Relaxed surfaces of SrHf4N6 (Cmcm)

Miller indices refer to the conventional cell with roughly a = 3.2 Å, b = 10.7 Å, c = 16.9 Å. A slab's termination, or an adsorbate's site, needn't be the most stable one. Unless it was free, the lattice is the bulk crystal's, which may come from another functional.

A (130) slab with N added as an adsorbate (24 Hf, 37 N and 6 Sr atoms, net moment 1 μB), relaxed in RPBE with the first 36 atoms held:
67
Lattice="7.2624 0 0 0 17.0331 0 0 0 22.8337" pbc="T T F"
Sr 1.115 4.258 6.336
N 3.685 4.258 6.471
N 6.331 2.413 6.779
N 6.331 6.104 6.779
Hf 4.259 2.392 7.058
Hf 4.259 6.125 7.058
N 2.134 1.259 7.399
N 2.134 7.258 7.399
Hf 7.237 0.804 7.593
Hf 7.237 7.713 7.593
N 5.094 8.646 7.908
N 5.094 16.904 7.908
Hf 2.955 9.206 8.145
Hf 2.955 16.344 8.145
N 0.751 9.824 8.344
N 0.751 15.726 8.344
Hf 5.88 10.78 8.653
Hf 5.88 14.77 8.653
N 3.807 11.054 8.781
N 3.807 14.495 8.781
N 1.563 4.258 8.94
Sr 6.313 4.258 8.858
N 6.455 12.775 8.986
N 4.211 2.538 9.145
N 4.211 5.979 9.145
Sr 1.705 12.775 9.068
Hf 2.1 2.362 9.424
Hf 2.1 6.155 9.424
N 7.21 1.346 9.665
N 7.21 7.17 9.665
Hf 5.059 0.801 9.909
Hf 5.059 7.716 9.909
N 2.925 0 10.167
N 2.925 8.517 10.167
Hf 0.79 9.317 10.424
Hf 0.79 16.232 10.424
N 5.887 9.985 10.65
N 5.898 15.586 10.654
Hf 3.733 10.928 10.94
Hf 3.712 14.599 10.949
N 1.618 11.11 11.228
N 1.605 14.45 11.218
Sr 6.764 12.763 11.496
N 2.047 2.49 11.565
Sr 3.996 4.251 11.618
N 2.021 6.039 11.595
N 4.295 12.771 11.553
Hf 7.244 2.203 11.744
N 6.582 4.207 11.766
Hf 7.213 6.154 11.807
N 5.059 1.252 12.003
N 4.992 7.218 11.963
Hf 2.93 0.648 12.186
Hf 3.034 7.825 12.179
N 0.71 0.116 12.432
N 0.671 8.499 12.422
Hf 5.861 16.189 12.72
Hf 5.852 9.397 12.822
N 3.689 15.745 12.941
N 3.644 9.789 12.982
Hf 1.609 11.011 13.324
Hf 1.562 14.663 13.301
N 0.103 7.775 13.404
N 6.784 10.983 13.613
N 6.759 14.626 13.61
N 2.179 12.836 13.943
Sr 4.768 12.851 14.098

A (130) slab with N added as an adsorbate (24 Hf, 37 N and 6 Sr atoms, net moment 0.6 μB), relaxed in RPBE with the first 36 atoms held:
67
Lattice="7.2624 0 0 0 17.0331 0 0 0 22.8337" pbc="T T F"
Sr 1.115 4.258 6.336
N 3.685 4.258 6.471
N 6.331 2.413 6.779
N 6.331 6.104 6.779
Hf 4.259 2.392 7.058
Hf 4.259 6.125 7.058
N 2.134 1.259 7.399
N 2.134 7.258 7.399
Hf 7.237 0.804 7.593
Hf 7.237 7.713 7.593
N 5.094 8.646 7.908
N 5.094 16.904 7.908
Hf 2.955 9.206 8.145
Hf 2.955 16.344 8.145
N 0.751 9.824 8.344
N 0.751 15.726 8.344
Hf 5.88 10.78 8.653
Hf 5.88 14.77 8.653
N 3.807 11.054 8.781
N 3.807 14.495 8.781
N 1.563 4.258 8.94
Sr 6.313 4.258 8.858
N 6.455 12.775 8.986
N 4.211 2.538 9.145
N 4.211 5.979 9.145
Sr 1.705 12.775 9.068
Hf 2.1 2.362 9.424
Hf 2.1 6.155 9.424
N 7.21 1.346 9.665
N 7.21 7.17 9.665
Hf 5.059 0.801 9.909
Hf 5.059 7.716 9.909
N 2.925 0 10.167
N 2.925 8.517 10.167
Hf 0.79 9.317 10.424
Hf 0.79 16.232 10.424
N 5.872 9.976 10.673
N 5.872 15.574 10.673
Hf 3.735 10.937 10.971
Hf 3.732 14.61 10.973
N 1.588 11.073 11.311
N 1.586 14.478 11.306
Sr 6.814 12.775 11.519
N 2.039 2.503 11.602
Sr 4.009 4.257 11.598
N 2.038 6.015 11.604
Hf 7.21 2.255 11.725
N 6.603 4.257 11.669
Hf 7.208 6.254 11.725
N 4.272 12.774 11.67
Hf 2.97 0.719 12.147
N 5.126 1.256 12.07
N 5.13 7.261 12.073
Hf 2.976 7.796 12.147
N 0.779 0.03 12.53
N 0.787 8.495 12.543
Hf 5.807 9.333 12.721
Hf 5.807 16.219 12.719
N 3.681 9.765 12.952
N 3.678 15.785 12.954
Hf 1.471 10.41 13.239
Hf 1.472 15.129 13.244
N 6.76 10.918 13.646
N 6.752 14.641 13.658
Sr 5.026 12.769 14.171
N 2.134 13.321 14.551
N 2.246 12.159 14.775

A (130) slab (40 Hf, 60 N and 10 Sr atoms), relaxed in r2SCAN+rVV10:
110
Lattice="7.166 0 0 0 16.7387 0 0 0 27.4946" pbc="T T F"
Sr 1.072 4.185 7.541
N 3.628 4.185 7.695
N 6.257 2.4 8.027
N 6.257 5.969 8.027
Hf 4.213 2.361 8.297
Hf 4.213 6.008 8.297
N 2.114 1.284 8.666
N 2.114 7.085 8.666
Hf 7.142 0.818 8.863
Hf 7.142 7.552 8.863
N 5.029 8.446 9.17
N 5.029 16.662 9.17
Hf 2.909 8.994 9.4
Hf 2.909 16.114 9.4
N 0.734 9.625 9.576
N 0.734 15.483 9.576
Hf 5.792 10.565 9.802
Sr 1.783 12.554 9.838
N 6.404 12.554 9.829
Hf 5.792 14.543 9.802
N 3.72 10.841 9.98
N 3.72 14.267 9.98
N 1.515 4.185 10.052
Sr 6.239 4.185 10.063
N 4.18 2.557 10.37
N 4.18 5.812 10.37
Hf 2.079 2.364 10.618
Hf 2.079 6.006 10.618
N 7.117 1.37 10.911
N 7.117 7 10.911
Hf 5.016 0.853 11.137
Hf 5.016 7.517 11.137
N 2.893 0.008 11.39
N 2.893 8.362 11.39
Hf 0.771 9.181 11.641
Hf 0.771 15.928 11.641
N 5.818 9.779 11.832
N 5.818 15.329 11.832
Hf 3.658 10.73 12.069
Hf 3.658 14.378 12.069
N 1.601 10.903 12.355
N 1.601 14.205 12.355
Sr 4.083 4.185 12.494
Sr 6.763 12.554 12.515
N 6.566 4.185 12.55
N 4.293 12.554 12.551
N 2.037 2.518 12.759
N 2.037 5.851 12.759
Hf 7.127 2.334 13.031
Hf 7.127 6.035 13.031
N 4.992 1.319 13.279
N 4.992 7.051 13.279
Hf 2.872 0.809 13.502
Hf 2.872 7.561 13.502
N 0.748 0 13.747
N 0.748 8.369 13.747
Hf 5.79 9.178 13.993
Hf 5.79 15.93 13.993
N 3.67 9.688 14.216
N 3.67 15.42 14.216
Hf 1.535 10.704 14.464
Hf 1.535 14.405 14.464
N 6.625 10.888 14.735
N 6.625 14.221 14.735
N 4.369 4.185 14.944
N 2.096 12.554 14.944
Sr 1.899 4.185 14.979
Sr 4.579 12.554 15.001
N 7.061 2.534 15.14
N 7.061 5.835 15.14
Hf 5.004 2.361 15.426
Hf 5.004 6.009 15.426
N 2.845 1.41 15.663
N 2.845 6.959 15.663
Hf 0.725 0.811 15.853
Hf 0.725 7.558 15.853
N 5.769 8.377 16.105
N 5.769 16.731 16.105
Hf 3.646 9.222 16.358
Hf 3.646 15.886 16.358
N 1.545 9.739 16.584
N 1.545 15.369 16.584
Hf 6.583 10.733 16.877
Hf 6.583 14.375 16.877
N 4.482 10.927 17.124
N 4.482 14.181 17.124
Sr 2.423 12.554 17.432
N 7.147 12.554 17.442
N 4.942 2.471 17.515
N 4.942 5.898 17.515
Hf 2.87 2.196 17.693
N 2.258 4.185 17.666
Sr 6.879 4.185 17.657
Hf 2.87 6.173 17.693
N 0.762 1.256 17.918
N 0.762 7.114 17.918
Hf 5.753 0.625 18.095
Hf 5.753 7.745 18.095
N 3.633 0.076 18.324
N 3.633 8.293 18.324
Hf 1.52 9.187 18.632
Hf 1.52 15.921 18.632
N 6.548 9.654 18.829
N 6.548 15.455 18.829
Hf 4.449 10.731 19.197
Hf 4.449 14.377 19.197
N 2.405 10.77 19.467
N 2.405 14.339 19.467
N 5.034 12.554 19.8
Sr 0.424 12.554 19.954

A (130) slab (64 Hf, 96 N and 16 Sr atoms), relaxed in r2SCAN+rVV10 with the first 64 atoms held:
176
Lattice="7.166 0 0 0 16.7387 0 0 0 34.6215" pbc="T T F"
Hf 5.803 9.155 13.998
Hf 5.803 15.953 13.998
N 3.678 9.691 14.235
N 3.678 15.417 14.235
Hf 1.557 10.689 14.476
Hf 1.557 14.419 14.476
N 6.637 10.872 14.748
N 6.637 14.236 14.748
Sr 1.947 4.185 14.827
N 4.428 4.185 14.911
N 2.094 12.554 14.96
Sr 4.576 12.554 15.043
N 7.052 2.503 15.122
N 7.052 5.867 15.122
Hf 4.966 2.319 15.394
Hf 4.966 6.05 15.394
N 2.845 1.322 15.635
N 2.845 7.047 15.635
Hf 0.719 0.786 15.873
Hf 0.719 7.584 15.873
N 5.775 0 16.123
N 5.775 8.369 16.123
Hf 3.664 9.155 16.373
Hf 3.664 15.953 16.373
N 1.539 9.691 16.611
N 1.539 15.417 16.611
Hf 6.584 10.689 16.852
Hf 6.584 14.419 16.852
N 4.498 10.872 17.124
N 4.498 14.236 17.124
Sr 6.973 4.185 17.202
N 2.289 4.185 17.286
N 7.121 12.554 17.335
Sr 2.437 12.554 17.419
N 4.912 2.503 17.498
N 4.912 5.867 17.498
Hf 2.826 2.319 17.77
Hf 2.826 6.05 17.77
N 0.705 1.322 18.011
N 0.705 7.047 18.011
Hf 5.746 0.786 18.248
Hf 5.746 7.584 18.248
N 3.635 0 18.499
N 3.635 8.369 18.499
Hf 1.525 9.155 18.749
Hf 1.525 15.953 18.749
N 6.566 9.691 18.986
N 6.566 15.417 18.986
Hf 4.445 10.689 19.227
Hf 4.445 14.419 19.227
N 2.358 10.872 19.5
N 2.358 14.236 19.5
Sr 4.834 4.185 19.578
N 0.15 4.185 19.662
N 4.982 12.554 19.711
Sr 0.297 12.554 19.795
N 2.773 2.503 19.873
N 2.773 5.867 19.873
Hf 0.687 2.319 20.145
Hf 0.687 6.05 20.145
N 5.732 1.322 20.386
N 5.732 7.047 20.386
Hf 3.607 0.786 20.624
Hf 3.607 7.584 20.624
Sr 1.08 4.185 7.532
N 3.637 4.185 7.69
N 6.261 2.393 8.021
N 6.261 5.976 8.021
Hf 4.216 2.357 8.29
Hf 4.216 6.012 8.29
N 2.118 1.276 8.659
N 2.118 7.094 8.659
Hf 7.143 0.809 8.857
Hf 7.143 7.56 8.857
N 5.036 8.458 9.166
N 5.036 16.651 9.166
Hf 2.906 9.009 9.397
Hf 2.906 16.099 9.397
N 0.744 9.635 9.577
N 0.744 15.473 9.577
Hf 5.792 10.572 9.806
Sr 1.784 12.554 9.847
N 6.411 12.554 9.837
Hf 5.792 14.537 9.806
N 1.526 4.185 10.044
Sr 6.25 4.185 10.045
N 3.725 10.849 9.99
N 3.725 14.259 9.99
N 4.185 2.551 10.362
N 4.185 5.818 10.362
Hf 2.082 2.359 10.608
Hf 2.082 6.011 10.608
N 7.118 1.362 10.904
N 7.118 7.007 10.904
Hf 5.014 0.841 11.129
Hf 5.014 7.528 11.129
N 2.893 8.374 11.381
N 2.893 16.734 11.381
Hf 0.774 9.189 11.639
Hf 0.774 15.919 11.639
N 5.821 9.781 11.832
N 5.821 15.327 11.832
Hf 3.671 10.734 12.083
Hf 3.671 14.374 12.083
N 1.611 10.902 12.371
N 1.611 14.206 12.371
Sr 4.112 4.185 12.457
N 6.591 4.185 12.535
Sr 6.774 12.554 12.541
N 4.305 12.554 12.579
N 2.041 2.503 12.745
N 2.041 5.866 12.745
Hf 7.127 2.323 13.017
Hf 7.127 6.046 13.017
N 4.991 1.31 13.27
N 4.991 7.06 13.27
Hf 2.86 0.786 13.504
Hf 2.86 7.584 13.504
N 0.743 8.373 13.752
N 0.743 16.735 13.752
N 1.502 0.004 20.869
N 1.502 8.366 20.869
Hf 6.55 9.155 21.117
Hf 6.55 15.953 21.117
N 4.42 9.679 21.351
N 4.42 15.429 21.351
Hf 2.283 10.692 21.604
Hf 2.283 14.416 21.604
N 0.203 10.873 21.876
N 0.203 14.235 21.876
N 5.105 4.185 22.043
Sr 2.636 4.185 22.08
N 2.819 12.554 22.086
Sr 5.298 12.554 22.164
N 0.634 2.533 22.251
N 0.634 5.837 22.251
Hf 5.739 2.365 22.539
Hf 5.739 6.004 22.539
N 3.589 1.411 22.789
N 3.589 6.958 22.789
Hf 1.47 0.82 22.982
Hf 1.47 7.55 22.982
N 6.517 0.005 23.24
N 6.517 8.365 23.24
Hf 4.396 9.211 23.493
Hf 4.396 15.897 23.493
N 2.292 9.732 23.718
N 2.292 15.376 23.718
Hf 0.162 10.728 24.013
Hf 0.162 14.38 24.013
N 5.226 10.921 24.26
N 5.226 14.188 24.26
N 5.685 2.48 24.631
N 5.685 5.89 24.631
N 0.718 12.554 24.578
Sr 3.16 12.554 24.577
Hf 3.618 2.202 24.816
Sr 0.46 4.185 24.774
N 2.999 4.185 24.784
Hf 3.618 6.167 24.816
N 1.5 1.265 25.044
N 1.5 7.104 25.044
Hf 6.504 0.64 25.225
Hf 6.504 7.73 25.225
N 4.375 0.088 25.456
N 4.375 8.281 25.456
Hf 2.267 9.179 25.765
Hf 2.267 15.93 25.765
N 0.126 9.645 25.962
N 0.126 15.463 25.962
Hf 5.194 10.727 26.332
Hf 5.194 14.381 26.332
N 3.149 10.763 26.6
N 3.149 14.346 26.6
N 5.773 12.554 26.931
Sr 1.164 12.554 27.089

A (132) slab (40 Hf, 60 N and 10 Sr atoms), relaxed in r2SCAN+rVV10:
110
Lattice="7.166 0 0 -2.8874 17.4 0 0 0 28.2012" pbc="T T F"
Hf 2.581 7.939 7.958
N 0.708 8.589 8.271
N 3.789 9.342 8.633
Hf -1.241 9.44 8.777
N 1.981 0.599 9.218
Sr 3.974 2.393 9.265
N -0.697 11.248 9.337
Sr 1.846 11.178 9.342
N 6.499 2.393 9.377
Hf -0.061 0.495 9.495
N 2.658 6.88 9.575
Hf -0.009 16.276 9.639
N 2.121 16.782 9.563
N -2.132 15.334 9.695
N 3.737 12.819 9.81
Hf -1.369 13.183 9.76
N 0.74 14.099 9.762
Hf 2.908 14.748 9.764
N 1.975 3.898 10.224
Hf 0.726 7.556 10.231
N -1.31 8.194 10.449
Hf -0.088 3.959 10.506
Hf 3.699 8.713 10.875
N 5.005 4.924 11.114
Hf 2.905 5.351 11.161
N 1.615 8.989 11.249
N 7.073 0.146 11.552
Sr 1.972 1.779 11.695
N 4.418 1.805 11.706
N 4.227 10.442 11.732
N 0.692 6.113 11.797
N 2.895 14.809 11.844
Hf -2.147 15.709 11.838
N -0.046 16.258 11.757
Hf 2.088 17.313 11.75
Sr -0.432 10.457 11.873
Hf 3.66 12.345 11.863
N -1.35 13.344 11.892
Hf 0.786 13.96 11.876
N 1.605 12.106 12.07
Hf 5.748 6.711 12.284
N -0.089 3.282 12.442
N 3.687 7.306 12.637
Hf 4.963 3.448 12.744
Hf 1.526 8.14 13.215
N 2.841 4.327 13.296
N -0.532 8.231 13.473
Hf 0.773 4.763 13.633
N 2.046 16.849 13.841
N -2.176 15.558 14.02
Hf -0.038 16.602 14.041
N 2.287 1.096 14.068
Sr -0.188 1.187 14.055
N 5.775 5.457 14.101
Sr 4.572 9.726 14.146
N 2.097 9.817 14.133
Hf -1.38 13.31 14.119
N 0.748 14.157 14.101
Hf 2.876 15.003 14.082
Hf 1.534 11.711 14.16
N 3.672 12.755 14.181
N -0.55 11.464 14.36
Hf 3.611 6.15 14.568
N 4.915 2.682 14.728
N 1.542 6.586 14.905
Hf 2.857 2.773 14.986
Hf -0.579 7.465 15.457
N 0.697 3.607 15.565
N 4.472 7.631 15.759
Hf 5.801 4.203 15.918
N -0.109 16.207 16.132
Sr 4.815 0.456 16.328
Hf 0.71 14.353 16.325
N 2.846 14.969 16.309
Hf -2.164 15.968 16.338
N 3.691 4.801 16.404
N 1.542 12.055 16.444
Hf 3.643 12.604 16.363
N -1.399 13.505 16.357
N 0.157 0.471 16.469
N -0.034 9.109 16.495
Sr 2.411 9.134 16.506
Hf -0.592 11.001 16.451
N 4.477 10.767 16.649
N 2.769 1.925 16.952
Hf 1.478 5.562 17.04
N -0.621 5.989 17.087
Hf 0.684 2.2 17.326
Hf 4.471 6.954 17.695
N 5.693 2.719 17.752
Hf 3.657 3.357 17.97
N 2.409 7.015 17.977
Hf -1.412 13.565 18.437
N 0.756 14.215 18.439
Hf 2.865 15.13 18.441
N -2.241 15.494 18.391
N 3.628 12.979 18.506
N 1.725 4.033 18.626
N -0.625 11.531 18.638
Hf 1.505 12.037 18.563
Hf 4.445 10.418 18.707
N 5.05 8.52 18.824
Sr 0.409 8.521 18.936
Sr -0.35 17.135 18.859
N 2.193 17.065 18.864
N 2.403 10.314 18.983
Hf 5.624 1.474 19.424
N 0.594 1.572 19.568
N 3.676 2.324 19.93
Hf 1.802 2.974 20.243

A (001) slab (8 Hf, 12 N and 2 Sr atoms), relaxed in r2SCAN+rVV10 with the first 8 atoms held:
22
Lattice="3.1969 0 0 1.5985 5.325 0 0 0 30.4566" pbc="T T F"
Hf 1.598 4.236 12.522
N 1.598 0.279 12.705
Sr 3.197 1.613 14.387
N 1.598 3.513 14.387
N 1.598 0.279 16.069
Hf 1.598 4.236 16.253
N 3.197 2.821 17.25
Hf 1.598 1.401 17.786
N 3.196 5.082 7.721
Hf 3.196 0.936 8.191
N 1.598 2.433 8.903
Hf 3.197 3.869 9.382
N 3.197 0.046 10.106
Hf 1.598 1.421 11.031
N 3.197 2.881 11.494
N 1.598 5.31 18.53
Hf 3.197 3.931 19.372
N 1.598 2.507 19.855
Hf 3.197 1.127 20.919
N 3.197 5.042 21.096
N 3.197 1.936 22.699
Sr 1.599 3.731 22.758

A (001) slab (16 Hf, 24 N and 4 Sr atoms), relaxed in r2SCAN+rVV10:
44
Lattice="3.1969 0 0 0 10.6501 0 0 0 32.1387" pbc="T T F"
Sr 0 1.634 7.632
N 1.598 3.258 7.767
N 1.598 0.172 9.3
Hf 1.598 4.31 9.366
N 0 5.633 9.373
Hf 0 9.65 9.967
N 0 2.831 10.562
N 1.598 8.208 10.647
Hf 1.598 1.544 11.03
Hf 0 6.676 11.027
N 0 10.608 11.787
N 1.598 5.368 11.936
Hf 0 3.976 12.616
Hf 1.598 9.18 12.75
N 1.598 2.47 13.113
N 0 7.845 13.315
Hf 0 1.137 14.169
Hf 1.598 6.379 14.232
N 0 5.008 14.408
N 1.598 10.413 14.357
N 0 1.81 16.035
Sr 0 9.041 16.037
Sr 1.598 3.716 16.102
N 1.598 7.135 16.104
N 1.598 10.333 17.731
N 0 5.088 17.782
Hf 0 1.054 17.906
Hf 1.598 6.462 17.97
N 1.598 2.52 18.824
N 0 7.795 19.026
Hf 0 3.855 19.389
Hf 1.598 9.301 19.523
N 0 0.043 20.203
N 1.598 5.283 20.352
Hf 1.598 1.351 21.112
Hf 0 6.869 21.109
N 0 2.883 21.492
N 1.598 8.156 21.577
Hf 1.598 4.325 22.172
N 1.598 0.308 22.766
N 0 5.497 22.839
Hf 0 9.635 22.773
N 0 8.583 24.372
Sr 1.598 6.959 24.507

A (131) slab (40 Hf, 60 N and 10 Sr atoms), relaxed in r2SCAN+rVV10 with the first 44 atoms held:
110
Lattice="7.166 0 0 2.1393 16.9065 0 0 0 28.0221" pbc="T T F"
N 2.887 7.619 11.923
Hf 7.943 8.361 12.282
Sr 4.086 3.324 12.404
N 2.025 1.617 12.46
N 6.568 3.312 12.487
N 5.818 8.859 12.592
Hf 7.105 1.397 12.704
N 4.984 0.376 12.802
N 2.025 4.948 12.933
Hf 3.697 9.813 12.971
Hf 4.998 16.718 12.962
N 2.887 15.905 13.099
Hf 7.105 5.091 13.228
Hf 7.943 15.092 13.237
N 1.61 9.956 13.266
N 5.818 14.528 13.396
Hf 3.697 13.506 13.495
N 4.984 6.045 13.607
N 4.234 11.592 13.712
N 8.776 13.287 13.739
Sr 6.715 11.58 13.795
Hf 2.859 6.542 13.917
N 7.914 7.285 14.275
Hf 5.803 8.027 14.634
N 7.052 1.283 14.812
Sr 1.947 2.99 14.756
N 4.428 2.978 14.839
N 3.678 8.525 14.944
Hf 4.966 1.064 15.056
N 2.845 0.042 15.154
N 7.052 4.614 15.285
Hf 1.557 9.479 15.323
Hf 2.859 16.384 15.314
N 7.914 15.571 15.451
Hf 4.966 4.757 15.58
N 6.637 9.622 15.618
Hf 5.803 14.758 15.589
N 3.678 14.194 15.748
Hf 8.723 13.172 15.847
N 2.845 5.711 15.959
Sr 4.576 11.246 16.147
N 2.094 11.258 16.064
N 6.637 12.953 16.091
Hf 7.885 6.209 16.269
Sr 1.084 4.001 7.521
N 3.625 4.006 7.673
N 6.271 2.236 7.771
Hf 4.227 2.108 8.044
N 2.106 1.046 8.249
N 6.251 5.715 8.255
Hf 7.135 0.545 8.379
Hf 4.206 5.713 8.527
N 7.139 16.606 8.534
Sr 3.836 12.626 8.682
N 8.685 12.592 8.743
Hf 5.038 15.959 8.711
N 2.919 15.322 8.789
Hf 7.962 14.364 8.855
N 5.858 14.05 9.027
N 2.106 6.738 9.051
Hf 7.139 7.153 9.3
N 5.014 7.978 9.74
N 1.512 3.679 10.021
Sr 6.246 3.675 10.024
Hf 2.907 8.523 10.037
N 4.174 2.039 10.124
Hf 2.077 1.795 10.327
N 7.885 9.086 10.339
N 7.106 0.78 10.483
Hf 5.01 0.223 10.625
N 4.167 5.222 10.557
Hf 5.824 9.948 10.713
Hf 2.072 5.392 10.827
N 5.021 16.279 10.771
N 3.747 10.258 10.877
Hf 2.91 15.396 10.903
N 7.946 14.846 11.037
Sr 1.686 11.835 11.109
Hf 5.834 13.767 11.087
N 6.364 11.829 11.237
N 7.108 6.316 11.261
N 3.763 13.599 11.369
Hf 5.008 6.797 11.545
N 5.77 6.904 16.594
Hf 3.638 7.739 16.92
N 4.912 0.929 17.152
Hf 2.862 0.62 17.29
N 1.546 8.232 17.309
Sr 6.871 2.567 17.38
N 2.887 16.607 17.416
N 2.244 2.616 17.486
Hf 7.903 15.951 17.517
N 4.9 4.298 17.653
Hf 6.627 9.271 17.747
N 5.766 15.37 17.68
Hf 3.642 14.444 17.84
Hf 2.842 4.513 17.852
N 4.48 9.282 18.02
N 8.673 13.964 17.99
Hf 6.548 12.914 18.157
N 0.798 5.459 18.255
Hf 5.839 5.961 18.44
N 4.515 12.761 18.43
N 7.1 11.016 18.504
Sr 2.43 11.052 18.772
N 3.711 6.62 18.864
Hf 1.488 7.442 19.265
N 6.534 7.773 19.468
Hf 4.404 8.347 19.797
N 2.528 8.797 20.298

A (132) slab (40 Hf, 60 N and 10 Sr atoms), relaxed in r2SCAN+rVV10 with the first 38 atoms held:
110
Lattice="7.166 0 0 -2.8874 17.4 0 0 0 27.8339" pbc="T T F"
Sr -0.451 10.426 11.736
Hf 3.697 12.375 11.699
N -1.348 13.4 11.74
N 1.61 12.125 11.911
Hf 5.803 6.793 12.087
N -0.114 3.322 12.271
N 3.678 7.244 12.462
Hf 4.966 3.424 12.583
Hf 1.557 8.138 12.966
N 2.845 4.318 13.087
N -0.529 8.239 13.278
Hf 0.719 4.769 13.462
N 2.025 16.837 13.637
Sr 6.973 1.136 13.813
N -2.182 15.562 13.809
Hf -0.061 16.587 13.849
N 2.289 1.113 13.893
N 5.775 5.457 13.917
N 2.094 9.8 13.941
Hf -1.363 13.332 13.943
N 0.748 14.157 13.917
Hf 2.859 14.981 13.891
Sr 4.576 9.777 14.021
Hf 1.557 11.726 13.985
N 3.678 12.752 14.025
N -0.529 11.476 14.197
Hf 3.664 6.144 14.372
N 4.912 2.674 14.556
N 1.539 6.595 14.747
Hf 2.826 2.776 14.868
Hf -0.582 7.489 15.251
N 0.705 3.669 15.372
N 4.498 7.591 15.563
Hf 5.746 4.121 15.747
N -0.114 16.189 15.923
Sr 4.834 0.487 16.098
N 2.845 14.913 16.094
Hf -2.2 15.938 16.135
N 3.988 4.781 7.738
Hf 2.111 5.151 8.3
N -0.016 5.69 8.71
Sr 4.12 2.329 8.893
Hf 5.03 5.974 8.955
N 2.038 0.64 9.057
N 6.604 2.35 9.193
Hf 0.012 0.407 9.323
Sr 1.685 11.399 9.27
N -0.626 11.363 9.351
N 2.127 16.812 9.39
N 2.804 6.726 9.463
Hf -1.326 13.129 9.538
N -2.171 15.458 9.492
Hf 0 16.28 9.451
N 0.776 14.129 9.569
Hf 2.911 14.759 9.573
N 3.729 12.839 9.662
N 2.037 3.989 9.934
Hf 0.667 7.353 9.961
Hf -0.109 3.953 10.202
N 5.712 7.766 10.248
N 4.974 4.93 10.794
Hf 3.712 8.648 10.77
N 1.636 8.907 10.94
Hf 2.88 5.365 11.225
N 7.086 0.153 11.384
Sr 2.002 1.786 11.47
N 4.442 1.832 11.518
Hf 2.095 17.311 11.549
N 4.214 10.392 11.576
Hf -2.143 15.682 11.638
N -0.042 16.268 11.563
N 0.759 6.168 11.683
Hf 0.773 13.965 11.684
N 2.898 14.81 11.66
Hf 0.723 14.348 16.15
N 3.624 4.745 16.151
Hf 3.639 12.631 16.196
N -1.402 13.503 16.174
N 0.17 0.521 16.258
N -0.058 9.081 16.316
Hf -0.599 11.002 16.285
N 1.538 12.045 16.271
Sr 2.382 9.127 16.364
N 4.463 10.761 16.45
Hf 1.503 5.548 16.609
N 2.747 2.007 16.894
N -0.591 5.983 17.04
Hf 0.671 2.265 17.063
N 5.837 3.147 17.586
Hf 4.492 6.96 17.632
Hf 3.716 3.56 17.873
N 2.347 6.924 17.9
N -2.233 15.474 18.171
N 3.667 12.855 18.342
Hf -1.415 13.554 18.261
N 0.72 14.184 18.265
Hf 2.822 15.185 18.296
N 1.579 4.187 18.371
N -0.631 11.501 18.444
Hf 1.496 12.034 18.383
Hf 4.372 10.506 18.511
N 2.122 16.95 18.483
N 4.945 8.563 18.641
Sr -0.189 16.915 18.564
N 2.345 10.274 18.777
Hf -0.647 4.939 18.879
Sr 0.263 8.584 18.941
N 4.399 5.223 19.124
Hf 2.272 5.762 19.534
N 0.395 6.132 20.095

A (134) slab (40 Hf, 60 N and 10 Sr atoms), relaxed in r2SCAN+rVV10:
110
Lattice="7.166 0 0 1.3913 19.2479 0 0 0 25.6869" pbc="T T F"
Sr 3.853 10.91 7.394
N 1.546 10.794 7.566
N 6.629 5.743 7.735
Hf 7.981 12.389 8.33
Hf 4.9 4.747 8.426
N 5.877 12.026 8.35
Hf 5.793 7.582 8.555
N 3.859 7.664 8.638
N 2.946 13.3 8.62
N 1.787 1.898 8.668
Hf 5.072 13.905 8.815
N 2.888 4.838 8.898
N 7.156 14.588 8.899
Hf 2.162 15.363 9.075
N 4.288 15.93 9.136
N 1.314 17.17 9.089
Hf 0.917 5.352 9.247
Hf 7.089 2.157 9.282
Hf 6.468 16.871 9.313
Sr 3.432 18.66 9.291
Sr 1.803 9.251 9.431
N 5.032 3.005 9.562
N 6.482 9.146 9.605
N 5.897 18.816 9.612
Hf 2.808 2.991 9.945
N 5.589 5.925 10.051
Hf 5.841 10.986 10.152
N 3.773 10.736 10.323
Hf 3.585 6.667 10.458
N 7.963 12.027 10.517
N 0.667 3.67 10.59
Hf 2.932 12.577 10.633
N 1.475 6.596 10.719
N 7.021 0.889 10.756
N 5.047 13.434 10.839
Hf 4.894 0.837 11.047
Hf 7.189 14.247 11.064
N 2.127 14.823 11.112
N 6.368 16.128 11.246
Hf 4.272 15.816 11.366
Hf 5.721 4.361 11.452
Sr 8.44 17.68 11.734
N 2.877 1.685 11.807
Sr 6.697 7.949 11.799
N 4.193 8.007 11.807
N 3.72 17.699 11.759
N 3.635 4.691 11.953
Hf 0.743 2.016 12.322
Hf 3.642 9.847 12.253
N 1.572 9.534 12.399
Hf 1.569 5.429 12.549
N 5.809 10.827 12.545
Hf 7.916 11.387 12.627
N 5.775 2.587 12.843
N 2.887 12.211 12.843
N 6.294 18.971 12.793
N 6.647 5.451 12.894
Hf 5.025 13.035 13.06
N 7.132 13.595 13.142
Hf 4.206 18.993 13.138
N 4.203 14.888 13.288
Hf 3.641 3.158 13.364
Hf 2.133 14.575 13.434
N 0.749 0.484 13.734
N 1.507 3.49 13.88
N 2.055 6.724 13.928
N 1.582 16.415 13.879
Sr 6.243 16.473 13.888
Sr 4.501 6.742 13.953
Hf 5.829 0.813 14.235
Hf 1.503 8.606 14.321
N 6.572 8.295 14.441
Hf 6.655 4.337 14.64
N 3.648 9.599 14.575
Hf 5.751 10.175 14.623
N 7.894 10.988 14.848
N 4.528 4.285 14.931
N 4.3 17.826 14.968
N 3.717 1.505 15.097
Hf 2.843 11.845 15.054
N 4.977 12.395 15.17
Hf 2.189 17.755 15.229
N 2.001 13.686 15.364
Hf 7.1 13.436 15.535
N 7.352 18.497 15.635
Hf 1.576 2.183 15.742
N 6.518 2.169 16.125
N 7.043 5.606 16.075
N 6.459 15.276 16.082
Sr 3.972 15.171 16.256
Hf 4.46 3.017 16.404
Sr 2.343 5.762 16.396
Hf 6.473 7.551 16.374
Hf 4.858 19.07 16.44
N 4.461 7.253 16.598
N 1.486 8.492 16.551
Hf 3.613 9.059 16.612
N 1.496 0.336 16.789
N 5.785 9.834 16.788
Hf 7.869 10.517 16.872
N 2.596 3.277 17.019
N 1.915 16.758 17.049
N 2.828 11.122 17.067
Hf 7.148 16.84 17.132
Hf 6.649 0.427 17.261
N 7.063 12.396 17.337
Hf 4.959 12.033 17.357
N 6.312 18.679 17.952
N 4.229 13.628 18.121
Sr 1.922 13.512 18.293
